Relaxed point defects in PSi7Ni4 (P-43m)

Each is one defect in a periodic cell, named by the atoms that it adds and removes. Nearby atoms may have rearranged, and its site needn't be the most stable one. Unless it was free, the lattice is the bulk crystal's, which may come from another functional.

One interstitial H atom (HNi16P4Si28), relaxed in r2SCAN with the lattice free:
49
Lattice="-5.4154 -5.4154 -5.4096 -5.4211 -5.4211 5.4211 -5.4154 5.4096 5.4154" pbc="T T T"
Ni -6.845 -4.037 -1.386
Ni -9.497 -6.79 -1.323
Ni -4.087 -1.362 -1.332
Si -8.062 -5.452 0.029
P -10.806 -5.44 0.017
Si -8.151 -2.73 0.018
Si -5.448 -2.656 0.029
Si -8.142 -0.021 0.007
Si -2.727 -0.014 0.008
Ni -12.188 -6.789 1.367
Ni -9.497 -4.099 1.368
Ni -6.78 -1.361 1.361
Ni -9.502 1.319 1.354
Ni -4.09 1.33 1.362
Si -10.863 -0.042 2.649
Si -10.862 -8.124 2.702
Si -13.557 -5.447 2.738
Si -10.848 -5.435 2.729
Si -8.144 -5.449 2.725
Si -8.114 -2.759 2.695
Si -10.853 -2.745 2.723
Si -5.437 -2.73 2.732
Si -8.115 -0.035 2.696
Si -5.426 -0.021 2.724
Si -2.735 -0.026 2.717
Si -8.167 2.654 2.749
Si -5.439 2.683 2.719
Si -13.53 -2.708 2.752
Ni -9.448 -1.439 4.03
Ni -12.202 -4.091 4.092
Ni -6.787 -4.099 4.078
Ni -6.773 1.319 4.083
Ni -4.09 4.04 4.072
H -9.607 1.214 4.188
P -10.451 0.37 5.032
P -10.852 -5.4 5.433
Si -13.559 -2.738 5.442
Si -10.864 -2.656 5.445
Si -8.142 -2.745 5.434
Si -5.432 -2.737 5.422
Si -8.068 -0.042 5.445
Si -8.115 2.707 5.437
Si -5.426 2.679 5.423
Ni -12.264 -1.443 6.846
Ni -9.448 1.373 6.842
Ni -6.78 4.041 6.764
Si -8.171 -2.708 8.111
Si -10.864 -0.042 8.058
P -10.852 -0.03 10.803
